Relaxed structures from a DFT study of adsorbed atomic H on the (0001) surface of Ru (P63/mmc); unreconstructed, on the vicinal (01-19) surface with terraces 10.5 Å wide on average, between A and B steps in turn, one H per 8.1 Å of step

They can include metastable forms, forms that only their symmetry keeps from distorting, and reference structures, such as a clean host or a free molecule. Many lattices were held, and may come from another functional.

A slab (1 H and 138 Ru atoms), relaxed in PBEsol with the first 69 atoms held:
139
Lattice="8.0601 0 0 4.0301 21.3647 0 0 0 24.2" pbc="T T F"
Ru 2.687 12.112 5.488
Ru 5.373 12.112 5.488
Ru 8.06 12.112 5.488
Ru 1.343 1.81 5.565
Ru 4.03 1.81 5.565
Ru 6.717 1.81 5.565
Ru 4.03 14.392 5.949
Ru 6.717 14.392 5.949
Ru 9.403 14.392 5.949
Ru 2.687 4.09 6.026
Ru 5.373 4.09 6.026
Ru 8.06 4.09 6.026
Ru 5.373 16.673 6.41
Ru 8.06 16.673 6.41
Ru 10.747 16.673 6.41
Ru 1.343 6.371 6.487
Ru 4.03 6.371 6.487
Ru 6.717 6.371 6.487
Ru 2.687 8.651 6.949
Ru 5.373 8.651 6.949
Ru 8.06 8.651 6.949
Ru 4.03 18.954 6.872
Ru 6.717 18.954 6.872
Ru 9.403 18.954 6.872
Ru 5.373 21.234 7.333
Ru 8.06 21.234 7.333
Ru 10.747 21.234 7.333
Ru 4.03 10.932 7.41
Ru 6.717 10.932 7.41
Ru 9.403 10.932 7.41
Ru 2.687 2.15 7.794
Ru 5.373 2.15 7.794
Ru 8.06 2.15 7.794
Ru 2.687 13.213 7.871
Ru 5.373 13.213 7.871
Ru 8.06 13.213 7.871
Ru 1.343 4.431 8.255
Ru 4.03 4.431 8.255
Ru 6.717 4.431 8.255
Ru 4.03 15.493 8.332
Ru 6.717 15.493 8.332
Ru 9.403 15.493 8.332
Ru 2.687 6.711 8.717
Ru 5.373 6.711 8.717
Ru 8.06 6.711 8.717
Ru 5.373 17.774 8.793
Ru 8.06 17.774 8.793
Ru 10.747 17.774 8.793
Ru 4.03 8.992 9.178
Ru 6.717 8.992 9.178
Ru 9.403 8.992 9.178
Ru 4.03 20.054 9.255
Ru 6.717 20.054 9.255
Ru 9.403 20.054 9.255
Ru 2.687 11.272 9.639
Ru 5.373 11.272 9.639
Ru 8.06 11.272 9.639
Ru 1.343 0.97 9.716
Ru 4.03 0.97 9.716
Ru 6.717 0.97 9.716
Ru 4.03 13.553 10.1
Ru 6.717 13.553 10.1
Ru 9.403 13.553 10.1
Ru 2.687 3.251 10.177
Ru 5.373 3.251 10.177
Ru 8.06 3.251 10.177
Ru 5.373 15.834 10.562
Ru 8.06 15.834 10.562
Ru 10.747 15.834 10.562
Ru 1.343 5.531 10.637
Ru 4.03 5.53 10.637
Ru 6.717 5.53 10.637
Ru 4.027 18.12 11.008
Ru 6.72 18.12 11.008
Ru 9.403 18.122 11.008
Ru 2.685 7.819 11.092
Ru 5.373 7.82 11.091
Ru 8.061 7.819 11.092
Ru 5.373 20.417 11.494
Ru 8.059 20.417 11.494
Ru 10.748 20.417 11.494
Ru 4.029 10.112 11.557
Ru 6.718 10.112 11.557
Ru 9.403 10.114 11.558
Ru 2.685 1.313 11.967
Ru 5.373 1.311 11.967
Ru 8.062 1.313 11.967
Ru 2.688 12.379 12.032
Ru 5.373 12.377 12.041
Ru 8.059 12.379 12.032
Ru 1.343 3.587 12.426
Ru 4.029 3.587 12.425
Ru 6.718 3.587 12.425
Ru 4.033 14.654 12.505
Ru 6.713 14.654 12.505
Ru 9.403 14.652 12.513
Ru 2.687 5.864 12.877
Ru 5.373 5.864 12.876
Ru 8.06 5.864 12.877
Ru 5.373 16.929 12.935
Ru 8.061 16.932 12.938
Ru 10.746 16.932 12.938
Ru 4.032 8.136 13.317
Ru 6.715 8.136 13.317
Ru 9.403 8.14 13.32
Ru 4.033 19.216 13.393
Ru 6.714 19.216 13.393
Ru 9.403 19.212 13.395
Ru 2.687 10.468 13.818
Ru 5.373 10.461 13.819
Ru 8.06 10.468 13.818
Ru 1.343 0.163 13.884
Ru 4.03 0.162 13.882
Ru 6.716 0.162 13.882
Ru 4.04 12.733 14.198
Ru 6.706 12.733 14.198
Ru 9.403 12.709 14.228
Ru 2.687 2.429 14.272
Ru 5.373 2.429 14.271
Ru 8.06 2.429 14.272
Ru 5.373 15 14.637
Ru 1.343 4.694 14.726
Ru 4.029 4.691 14.726
Ru 6.717 4.691 14.726
Ru 8.043 15.004 14.672
Ru 10.764 15.004 14.672
Ru 4.031 17.305 15.086
Ru 6.716 17.305 15.086
Ru 9.403 17.325 15.097
Ru 2.687 7.013 15.161
Ru 5.373 7.009 15.161
Ru 8.06 7.013 15.161
Ru 5.373 19.466 15.5
Ru 8.056 19.472 15.495
Ru 10.751 19.472 15.495
Ru 4.03 9.169 15.578
Ru 6.716 9.169 15.578
Ru 9.403 9.175 15.58
H 9.403 14.041 15.553

A slab (1 H and 138 Ru atoms), relaxed in PBEsol with the first 69 atoms held:
139
Lattice="8.0601 0 0 4.0301 21.3647 0 0 0 24.2" pbc="T T F"
Ru 2.687 12.112 5.488
Ru 5.373 12.112 5.488
Ru 8.06 12.112 5.488
Ru 1.343 1.81 5.565
Ru 4.03 1.81 5.565
Ru 6.717 1.81 5.565
Ru 4.03 14.392 5.949
Ru 6.717 14.392 5.949
Ru 9.403 14.392 5.949
Ru 2.687 4.09 6.026
Ru 5.373 4.09 6.026
Ru 8.06 4.09 6.026
Ru 5.373 16.673 6.41
Ru 8.06 16.673 6.41
Ru 10.747 16.673 6.41
Ru 1.343 6.371 6.487
Ru 4.03 6.371 6.487
Ru 6.717 6.371 6.487
Ru 2.687 8.651 6.949
Ru 5.373 8.651 6.949
Ru 8.06 8.651 6.949
Ru 4.03 18.954 6.872
Ru 6.717 18.954 6.872
Ru 9.403 18.954 6.872
Ru 5.373 21.234 7.333
Ru 8.06 21.234 7.333
Ru 10.747 21.234 7.333
Ru 4.03 10.932 7.41
Ru 6.717 10.932 7.41
Ru 9.403 10.932 7.41
Ru 2.687 2.15 7.794
Ru 5.373 2.15 7.794
Ru 8.06 2.15 7.794
Ru 2.687 13.213 7.871
Ru 5.373 13.213 7.871
Ru 8.06 13.213 7.871
Ru 1.343 4.431 8.255
Ru 4.03 4.431 8.255
Ru 6.717 4.431 8.255
Ru 4.03 15.493 8.332
Ru 6.717 15.493 8.332
Ru 9.403 15.493 8.332
Ru 2.687 6.711 8.717
Ru 5.373 6.711 8.717
Ru 8.06 6.711 8.717
Ru 5.373 17.774 8.793
Ru 8.06 17.774 8.793
Ru 10.747 17.774 8.793
Ru 4.03 8.992 9.178
Ru 6.717 8.992 9.178
Ru 9.403 8.992 9.178
Ru 4.03 20.054 9.255
Ru 6.717 20.054 9.255
Ru 9.403 20.054 9.255
Ru 2.687 11.272 9.639
Ru 5.373 11.272 9.639
Ru 8.06 11.272 9.639
Ru 1.343 0.97 9.716
Ru 4.03 0.97 9.716
Ru 6.717 0.97 9.716
Ru 4.03 13.553 10.1
Ru 6.717 13.553 10.1
Ru 9.403 13.553 10.1
Ru 2.687 3.251 10.177
Ru 5.373 3.251 10.177
Ru 8.06 3.251 10.177
Ru 5.373 15.834 10.562
Ru 8.06 15.834 10.562
Ru 10.747 15.834 10.562
Ru 1.343 5.533 10.639
Ru 4.029 5.535 10.634
Ru 6.718 5.535 10.634
Ru 4.03 18.123 11.012
Ru 6.717 18.123 11.012
Ru 9.403 18.12 11.01
Ru 2.686 7.822 11.092
Ru 5.373 7.824 11.091
Ru 8.061 7.822 11.092
Ru 5.373 20.408 11.489
Ru 8.055 20.417 11.491
Ru 10.752 20.417 11.491
Ru 4.03 10.116 11.558
Ru 6.717 10.116 11.558
Ru 9.403 10.118 11.559
Ru 2.688 1.315 11.971
Ru 5.373 1.313 11.959
Ru 8.059 1.315 11.971
Ru 2.686 12.38 12.036
Ru 5.373 12.379 12.035
Ru 8.06 12.38 12.036
Ru 1.343 3.588 12.428
Ru 4.033 3.594 12.416
Ru 6.714 3.594 12.416
Ru 4.031 14.653 12.513
Ru 6.716 14.653 12.513
Ru 9.403 14.653 12.513
Ru 2.688 5.868 12.873
Ru 5.373 5.867 12.875
Ru 8.059 5.868 12.873
Ru 5.373 16.926 12.94
Ru 8.061 16.923 12.941
Ru 10.746 16.923 12.941
Ru 4.031 8.143 13.32
Ru 6.716 8.143 13.32
Ru 9.403 8.145 13.321
Ru 4.032 19.218 13.403
Ru 6.715 19.218 13.403
Ru 9.403 19.212 13.393
Ru 2.686 10.468 13.824
Ru 5.373 10.465 13.823
Ru 8.061 10.468 13.824
Ru 1.343 0.149 13.893
Ru 4.043 0.154 13.87
Ru 6.704 0.154 13.87
Ru 4.029 12.737 14.203
Ru 6.717 12.737 14.203
Ru 9.403 12.738 14.205
Ru 2.698 2.446 14.287
Ru 5.373 2.422 14.26
Ru 8.049 2.446 14.287
Ru 5.373 14.996 14.646
Ru 8.06 14.992 14.65
Ru 10.747 14.992 14.65
Ru 1.343 4.704 14.725
Ru 4.026 4.699 14.723
Ru 6.721 4.699 14.723
Ru 4.028 17.302 15.094
Ru 6.719 17.302 15.094
Ru 9.403 17.306 15.094
H 1.343 1.47 15.205
Ru 2.688 7.014 15.161
Ru 5.373 7.015 15.162
Ru 8.059 7.014 15.161
Ru 5.373 19.434 15.515
Ru 8.064 19.46 15.501
Ru 10.743 19.46 15.501
Ru 4.031 9.171 15.584
Ru 6.716 9.171 15.584
Ru 9.403 9.17 15.585

A slab (1 H and 138 Ru atoms), relaxed in PBEsol with the first 69 atoms held:
139
Lattice="8.0601 0 0 4.0301 21.3647 0 0 0 24.2" pbc="T T F"
Ru 2.687 12.112 5.488
Ru 5.373 12.112 5.488
Ru 8.06 12.112 5.488
Ru 1.343 1.81 5.565
Ru 4.03 1.81 5.565
Ru 6.717 1.81 5.565
Ru 4.03 14.392 5.949
Ru 6.717 14.392 5.949
Ru 9.403 14.392 5.949
Ru 2.687 4.09 6.026
Ru 5.373 4.09 6.026
Ru 8.06 4.09 6.026
Ru 5.373 16.673 6.41
Ru 8.06 16.673 6.41
Ru 10.747 16.673 6.41
Ru 1.343 6.371 6.487
Ru 4.03 6.371 6.487
Ru 6.717 6.371 6.487
Ru 2.687 8.651 6.949
Ru 5.373 8.651 6.949
Ru 8.06 8.651 6.949
Ru 4.03 18.954 6.872
Ru 6.717 18.954 6.872
Ru 9.403 18.954 6.872
Ru 5.373 21.234 7.333
Ru 8.06 21.234 7.333
Ru 10.747 21.234 7.333
Ru 4.03 10.932 7.41
Ru 6.717 10.932 7.41
Ru 9.403 10.932 7.41
Ru 2.687 2.15 7.794
Ru 5.373 2.15 7.794
Ru 8.06 2.15 7.794
Ru 2.687 13.213 7.871
Ru 5.373 13.213 7.871
Ru 8.06 13.213 7.871
Ru 1.343 4.431 8.255
Ru 4.03 4.431 8.255
Ru 6.717 4.431 8.255
Ru 4.03 15.493 8.332
Ru 6.717 15.493 8.332
Ru 9.403 15.493 8.332
Ru 2.687 6.711 8.717
Ru 5.373 6.711 8.717
Ru 8.06 6.711 8.717
Ru 5.373 17.774 8.793
Ru 8.06 17.774 8.793
Ru 10.747 17.774 8.793
Ru 4.03 8.992 9.178
Ru 6.717 8.992 9.178
Ru 9.403 8.992 9.178
Ru 4.03 20.054 9.255
Ru 6.717 20.054 9.255
Ru 9.403 20.054 9.255
Ru 2.687 11.272 9.639
Ru 5.373 11.272 9.639
Ru 8.06 11.272 9.639
Ru 1.343 0.97 9.716
Ru 4.03 0.97 9.716
Ru 6.717 0.97 9.716
Ru 4.03 13.553 10.1
Ru 6.717 13.553 10.1
Ru 9.403 13.553 10.1
Ru 2.687 3.251 10.177
Ru 5.373 3.251 10.177
Ru 8.06 3.251 10.177
Ru 5.373 15.834 10.562
Ru 8.06 15.834 10.562
Ru 10.747 15.834 10.562
Ru 1.344 5.531 10.635
Ru 4.03 5.531 10.635
Ru 6.717 5.53 10.636
Ru 4.029 18.121 11.009
Ru 6.717 18.124 11.01
Ru 9.405 18.121 11.009
Ru 2.687 7.819 11.094
Ru 5.372 7.821 11.092
Ru 8.062 7.821 11.092
Ru 5.375 20.416 11.494
Ru 8.059 20.416 11.494
Ru 10.747 20.413 11.493
Ru 4.03 10.115 11.558
Ru 6.717 10.115 11.56
Ru 9.404 10.115 11.558
Ru 2.687 1.312 11.965
Ru 5.373 1.312 11.966
Ru 8.06 1.312 11.966
Ru 2.687 12.386 12.04
Ru 5.375 12.379 12.03
Ru 8.059 12.379 12.03
Ru 1.344 3.586 12.425
Ru 4.03 3.586 12.425
Ru 6.717 3.585 12.426
Ru 4.031 14.657 12.509
Ru 6.717 14.659 12.505
Ru 9.403 14.657 12.509
Ru 2.687 5.862 12.875
Ru 5.375 5.86 12.871
Ru 8.058 5.86 12.871
Ru 5.375 16.933 12.94
Ru 8.059 16.933 12.94
Ru 10.747 16.93 12.944
Ru 4.031 8.144 13.321
Ru 6.717 8.14 13.317
Ru 9.402 8.144 13.321
Ru 4.031 19.216 13.395
Ru 6.717 19.217 13.397
Ru 9.403 19.216 13.395
Ru 2.687 10.444 13.843
Ru 5.378 10.46 13.822
Ru 8.056 10.46 13.822
Ru 1.343 0.165 13.882
Ru 4.031 0.165 13.882
Ru 6.717 0.16 13.882
Ru 6.717 12.746 14.197
Ru 4.065 12.761 14.23
Ru 9.369 12.761 14.23
Ru 2.687 2.426 14.271
Ru 5.372 2.426 14.272
Ru 8.061 2.426 14.272
Ru 5.374 14.998 14.642
Ru 8.059 14.998 14.642
Ru 10.747 15.017 14.65
Ru 1.341 4.692 14.724
Ru 4.032 4.692 14.724
Ru 6.717 4.685 14.724
H 2.687 11.83 15.103
Ru 4.031 17.312 15.097
Ru 6.717 17.321 15.098
Ru 9.402 17.312 15.097
Ru 2.687 7.001 15.159
Ru 5.373 7.005 15.155
Ru 8.06 7.005 15.155
Ru 5.372 19.47 15.499
Ru 8.062 19.47 15.499
Ru 10.747 19.465 15.498
Ru 4.043 9.14 15.597
Ru 9.39 9.14 15.597
Ru 6.717 9.16 15.581

A slab (1 H and 138 Ru atoms), relaxed in PBEsol with the first 69 atoms held:
139
Lattice="8.0601 0 0 4.0301 21.3647 0 0 0 24.2" pbc="T T F"
Ru 2.687 12.112 5.488
Ru 5.373 12.112 5.488
Ru 8.06 12.112 5.488
Ru 1.343 1.81 5.565
Ru 4.03 1.81 5.565
Ru 6.717 1.81 5.565
Ru 4.03 14.392 5.949
Ru 6.717 14.392 5.949
Ru 9.403 14.392 5.949
Ru 2.687 4.09 6.026
Ru 5.373 4.09 6.026
Ru 8.06 4.09 6.026
Ru 5.373 16.673 6.41
Ru 8.06 16.673 6.41
Ru 10.747 16.673 6.41
Ru 1.343 6.371 6.487
Ru 4.03 6.371 6.487
Ru 6.717 6.371 6.487
Ru 2.687 8.651 6.949
Ru 5.373 8.651 6.949
Ru 8.06 8.651 6.949
Ru 4.03 18.954 6.872
Ru 6.717 18.954 6.872
Ru 9.403 18.954 6.872
Ru 5.373 21.234 7.333
Ru 8.06 21.234 7.333
Ru 10.747 21.234 7.333
Ru 4.03 10.932 7.41
Ru 6.717 10.932 7.41
Ru 9.403 10.932 7.41
Ru 2.687 2.15 7.794
Ru 5.373 2.15 7.794
Ru 8.06 2.15 7.794
Ru 2.687 13.213 7.871
Ru 5.373 13.213 7.871
Ru 8.06 13.213 7.871
Ru 1.343 4.431 8.255
Ru 4.03 4.431 8.255
Ru 6.717 4.431 8.255
Ru 4.03 15.493 8.332
Ru 6.717 15.493 8.332
Ru 9.403 15.493 8.332
Ru 2.687 6.711 8.717
Ru 5.373 6.711 8.717
Ru 8.06 6.711 8.717
Ru 5.373 17.774 8.793
Ru 8.06 17.774 8.793
Ru 10.747 17.774 8.793
Ru 4.03 8.992 9.178
Ru 6.717 8.992 9.178
Ru 9.403 8.992 9.178
Ru 4.03 20.054 9.255
Ru 6.717 20.054 9.255
Ru 9.403 20.054 9.255
Ru 2.687 11.272 9.639
Ru 5.373 11.272 9.639
Ru 8.06 11.272 9.639
Ru 1.343 0.97 9.716
Ru 4.03 0.97 9.716
Ru 6.717 0.97 9.716
Ru 4.03 13.553 10.1
Ru 6.717 13.553 10.1
Ru 9.403 13.553 10.1
Ru 2.687 3.251 10.177
Ru 5.373 3.251 10.177
Ru 8.06 3.251 10.177
Ru 5.373 15.834 10.562
Ru 8.06 15.834 10.562
Ru 10.747 15.834 10.562
Ru 1.343 5.531 10.637
Ru 4.031 5.531 10.637
Ru 6.717 5.531 10.636
Ru 4.03 18.121 11.011
Ru 6.717 18.122 11.013
Ru 9.404 18.121 11.011
Ru 2.687 7.82 11.092
Ru 5.373 7.823 11.092
Ru 8.061 7.823 11.092
Ru 5.376 20.411 11.491
Ru 8.057 20.411 11.491
Ru 10.747 20.414 11.489
Ru 4.03 10.114 11.558
Ru 6.717 10.116 11.558
Ru 9.404 10.114 11.558
Ru 2.687 1.317 11.973
Ru 5.375 1.315 11.959
Ru 8.059 1.315 11.959
Ru 2.687 12.38 12.035
Ru 5.372 12.379 12.034
Ru 8.061 12.379 12.034
Ru 1.341 3.59 12.423
Ru 4.032 3.59 12.423
Ru 6.717 3.588 12.427
Ru 4.029 14.652 12.512
Ru 6.717 14.654 12.511
Ru 9.404 14.652 12.512
Ru 2.687 5.867 12.874
Ru 5.375 5.87 12.873
Ru 8.058 5.87 12.873
Ru 5.373 16.924 12.941
Ru 8.061 16.924 12.941
Ru 10.747 16.92 12.939
Ru 4.03 8.141 13.321
Ru 6.717 8.142 13.319
Ru 9.403 8.141 13.321
Ru 4.036 19.218 13.398
Ru 6.717 19.212 13.404
Ru 9.398 19.218 13.398
Ru 2.687 10.464 13.822
Ru 5.371 10.467 13.824
Ru 8.063 10.467 13.824
Ru 1.318 0.147 13.897
Ru 4.055 0.147 13.897
Ru 6.717 0.16 13.865
Ru 4.031 12.737 14.204
Ru 6.717 12.737 14.199
Ru 9.403 12.737 14.204
Ru 5.382 2.436 14.269
Ru 8.052 2.436 14.269
Ru 2.687 2.468 14.302
Ru 5.375 14.992 14.647
Ru 8.059 14.992 14.647
Ru 1.342 4.693 14.721
Ru 4.032 4.693 14.721
Ru 6.717 4.697 14.725
Ru 10.747 14.988 14.65
H 2.687 0.732 15.049
Ru 4.029 17.31 15.093
Ru 6.717 17.288 15.096
Ru 9.405 17.31 15.093
Ru 2.687 7.011 15.16
Ru 5.374 7.018 15.163
Ru 8.059 7.018 15.163
Ru 5.372 19.431 15.514
Ru 8.062 19.431 15.514
Ru 10.747 19.467 15.497
Ru 4.031 9.17 15.585
Ru 6.717 9.173 15.581
Ru 9.402 9.17 15.585

A slab (1 H and 138 Ru atoms), relaxed in PBEsol with the first 69 atoms held:
139
Lattice="8.0601 0 0 4.0301 21.3647 0 0 0 24.2" pbc="T T F"
Ru 2.687 12.112 5.488
Ru 5.373 12.112 5.488
Ru 8.06 12.112 5.488
Ru 1.343 1.81 5.565
Ru 4.03 1.81 5.565
Ru 6.717 1.81 5.565
Ru 4.03 14.392 5.949
Ru 6.717 14.392 5.949
Ru 9.403 14.392 5.949
Ru 2.687 4.09 6.026
Ru 5.373 4.09 6.026
Ru 8.06 4.09 6.026
Ru 5.373 16.673 6.41
Ru 8.06 16.673 6.41
Ru 10.747 16.673 6.41
Ru 1.343 6.371 6.487
Ru 4.03 6.371 6.487
Ru 6.717 6.371 6.487
Ru 2.687 8.651 6.949
Ru 5.373 8.651 6.949
Ru 8.06 8.651 6.949
Ru 4.03 18.954 6.872
Ru 6.717 18.954 6.872
Ru 9.403 18.954 6.872
Ru 5.373 21.234 7.333
Ru 8.06 21.234 7.333
Ru 10.747 21.234 7.333
Ru 4.03 10.932 7.41
Ru 6.717 10.932 7.41
Ru 9.403 10.932 7.41
Ru 2.687 2.15 7.794
Ru 5.373 2.15 7.794
Ru 8.06 2.15 7.794
Ru 2.687 13.213 7.871
Ru 5.373 13.213 7.871
Ru 8.06 13.213 7.871
Ru 1.343 4.431 8.255
Ru 4.03 4.431 8.255
Ru 6.717 4.431 8.255
Ru 4.03 15.493 8.332
Ru 6.717 15.493 8.332
Ru 9.403 15.493 8.332
Ru 2.687 6.711 8.717
Ru 5.373 6.711 8.717
Ru 8.06 6.711 8.717
Ru 5.373 17.774 8.793
Ru 8.06 17.774 8.793
Ru 10.747 17.774 8.793
Ru 4.03 8.992 9.178
Ru 6.717 8.992 9.178
Ru 9.403 8.992 9.178
Ru 4.03 20.054 9.255
Ru 6.717 20.054 9.255
Ru 9.403 20.054 9.255
Ru 2.687 11.272 9.639
Ru 5.373 11.272 9.639
Ru 8.06 11.272 9.639
Ru 1.343 0.97 9.716
Ru 4.03 0.97 9.716
Ru 6.717 0.97 9.716
Ru 4.03 13.553 10.1
Ru 6.717 13.553 10.1
Ru 9.403 13.553 10.1
Ru 2.687 3.251 10.177
Ru 5.373 3.251 10.177
Ru 8.06 3.251 10.177
Ru 5.373 15.834 10.562
Ru 8.06 15.834 10.562
Ru 10.747 15.834 10.562
Ru 1.344 5.532 10.637
Ru 4.03 5.532 10.635
Ru 6.716 5.532 10.637
Ru 4.03 18.119 11.009
Ru 6.716 18.121 11.01
Ru 9.404 18.121 11.01
Ru 2.685 7.819 11.099
Ru 5.375 7.819 11.099
Ru 8.06 7.824 11.094
Ru 5.373 20.413 11.493
Ru 8.06 20.417 11.494
Ru 10.747 20.413 11.493
Ru 4.03 10.114 11.565
Ru 6.717 10.116 11.558
Ru 9.403 10.116 11.558
Ru 2.686 1.31 11.967
Ru 5.375 1.31 11.967
Ru 8.06 1.311 11.967
Ru 2.688 12.381 12.037
Ru 5.372 12.381 12.037
Ru 8.06 12.378 12.035
Ru 1.342 3.587 12.426
Ru 4.03 3.588 12.429
Ru 6.718 3.587 12.426
Ru 4.03 14.653 12.513
Ru 6.717 14.655 12.511
Ru 9.403 14.655 12.511
Ru 2.684 5.859 12.872
Ru 5.376 5.859 12.872
Ru 8.06 5.867 12.874
Ru 5.373 16.926 12.943
Ru 8.06 16.926 12.942
Ru 10.747 16.926 12.943
Ru 4.03 8.14 13.324
Ru 6.721 8.142 13.319
Ru 9.399 8.142 13.319
Ru 4.03 19.213 13.396
Ru 6.718 19.213 13.396
Ru 9.402 19.213 13.396
Ru 2.684 10.475 13.817
Ru 5.376 10.475 13.817
Ru 8.06 10.459 13.838
Ru 1.342 0.158 13.882
Ru 4.03 0.163 13.88
Ru 6.718 0.158 13.882
Ru 4.03 12.737 14.207
Ru 6.719 12.74 14.203
Ru 9.401 12.74 14.203
Ru 2.685 2.425 14.271
Ru 5.375 2.425 14.271
Ru 8.06 2.425 14.272
Ru 5.374 14.995 14.649
Ru 8.06 14.994 14.648
Ru 10.746 14.995 14.649
Ru 1.341 4.692 14.722
Ru 4.03 4.679 14.722
Ru 6.719 4.692 14.722
Ru 4.03 17.31 15.097
Ru 6.717 17.307 15.097
Ru 9.404 17.307 15.097
Ru 2.684 6.997 15.178
Ru 5.376 6.997 15.178
Ru 8.06 7.015 15.158
Ru 5.374 19.463 15.499
Ru 8.06 19.461 15.499
Ru 10.746 19.463 15.499
Ru 4.03 9.174 15.586
Ru 6.731 9.179 15.583
Ru 9.39 9.179 15.583
H 4.03 7.49 16.451

A slab (1 H and 138 Ru atoms), relaxed in PBEsol with the first 69 atoms held:
139
Lattice="8.0601 0 0 4.0301 21.3647 0 0 0 24.2" pbc="T T F"
Ru 2.687 12.112 5.488
Ru 5.373 12.112 5.488
Ru 8.06 12.112 5.488
Ru 1.343 1.81 5.565
Ru 4.03 1.81 5.565
Ru 6.717 1.81 5.565
Ru 4.03 14.392 5.949
Ru 6.717 14.392 5.949
Ru 9.403 14.392 5.949
Ru 2.687 4.09 6.026
Ru 5.373 4.09 6.026
Ru 8.06 4.09 6.026
Ru 5.373 16.673 6.41
Ru 8.06 16.673 6.41
Ru 10.747 16.673 6.41
Ru 1.343 6.371 6.487
Ru 4.03 6.371 6.487
Ru 6.717 6.371 6.487
Ru 2.687 8.651 6.949
Ru 5.373 8.651 6.949
Ru 8.06 8.651 6.949
Ru 4.03 18.954 6.872
Ru 6.717 18.954 6.872
Ru 9.403 18.954 6.872
Ru 5.373 21.234 7.333
Ru 8.06 21.234 7.333
Ru 10.747 21.234 7.333
Ru 4.03 10.932 7.41
Ru 6.717 10.932 7.41
Ru 9.403 10.932 7.41
Ru 2.687 2.15 7.794
Ru 5.373 2.15 7.794
Ru 8.06 2.15 7.794
Ru 2.687 13.213 7.871
Ru 5.373 13.213 7.871
Ru 8.06 13.213 7.871
Ru 1.343 4.431 8.255
Ru 4.03 4.431 8.255
Ru 6.717 4.431 8.255
Ru 4.03 15.493 8.332
Ru 6.717 15.493 8.332
Ru 9.403 15.493 8.332
Ru 2.687 6.711 8.717
Ru 5.373 6.711 8.717
Ru 8.06 6.711 8.717
Ru 5.373 17.774 8.793
Ru 8.06 17.774 8.793
Ru 10.747 17.774 8.793
Ru 4.03 8.992 9.178
Ru 6.717 8.992 9.178
Ru 9.403 8.992 9.178
Ru 4.03 20.054 9.255
Ru 6.717 20.054 9.255
Ru 9.403 20.054 9.255
Ru 2.687 11.272 9.639
Ru 5.373 11.272 9.639
Ru 8.06 11.272 9.639
Ru 1.343 0.97 9.716
Ru 4.03 0.97 9.716
Ru 6.717 0.97 9.716
Ru 4.03 13.553 10.1
Ru 6.717 13.553 10.1
Ru 9.403 13.553 10.1
Ru 2.687 3.251 10.177
Ru 5.373 3.251 10.177
Ru 8.06 3.251 10.177
Ru 5.373 15.834 10.562
Ru 8.06 15.834 10.562
Ru 10.747 15.834 10.562
Ru 1.343 5.531 10.637
Ru 4.03 5.531 10.637
Ru 6.717 5.53 10.637
Ru 4.028 18.12 11.011
Ru 6.717 18.122 11.008
Ru 9.405 18.12 11.011
Ru 2.687 7.819 11.092
Ru 5.373 7.821 11.092
Ru 8.061 7.821 11.092
Ru 5.373 20.414 11.498
Ru 8.061 20.414 11.498
Ru 10.747 20.414 11.504
Ru 4.029 10.114 11.559
Ru 6.717 10.114 11.557
Ru 9.404 10.114 11.559
Ru 2.687 1.311 11.967
Ru 5.375 1.31 11.963
Ru 8.059 1.31 11.963
Ru 2.687 12.38 12.035
Ru 5.373 12.377 12.036
Ru 8.061 12.377 12.036
Ru 1.345 3.587 12.424
Ru 4.029 3.587 12.424
Ru 6.717 3.584 12.425
Ru 4.032 14.652 12.511
Ru 6.717 14.653 12.515
Ru 9.402 14.652 12.511
Ru 2.687 5.862 12.876
Ru 5.374 5.865 12.876
Ru 8.059 5.865 12.876
Ru 5.378 16.924 12.94
Ru 8.056 16.924 12.94
Ru 10.747 16.921 12.949
Ru 4.031 8.139 13.32
Ru 6.717 8.141 13.319
Ru 9.403 8.139 13.32
Ru 4.034 19.206 13.397
Ru 6.717 19.216 13.388
Ru 9.399 19.206 13.397
Ru 2.687 10.464 13.823
Ru 5.373 10.463 13.824
Ru 8.06 10.463 13.824
Ru 1.346 0.162 13.881
Ru 4.028 0.162 13.881
Ru 6.717 0.183 13.908
Ru 4.031 12.736 14.204
Ru 6.717 12.732 14.203
Ru 9.402 12.736 14.204
Ru 2.687 2.432 14.269
Ru 5.376 2.424 14.272
Ru 8.057 2.424 14.272
Ru 5.372 14.992 14.647
Ru 8.062 14.992 14.647
Ru 10.747 14.977 14.646
Ru 1.344 4.695 14.725
Ru 4.03 4.695 14.725
Ru 6.717 4.689 14.723
Ru 4.043 17.296 15.114
Ru 6.717 17.327 15.095
Ru 9.391 17.296 15.114
Ru 2.687 7.007 15.16
Ru 5.373 7.01 15.162
Ru 8.061 7.01 15.162
Ru 5.389 19.466 15.494
Ru 8.044 19.466 15.494
Ru 10.747 19.51 15.483
Ru 4.03 9.167 15.584
Ru 6.717 9.167 15.583
Ru 9.403 9.167 15.584
H 10.747 17.829 16.345
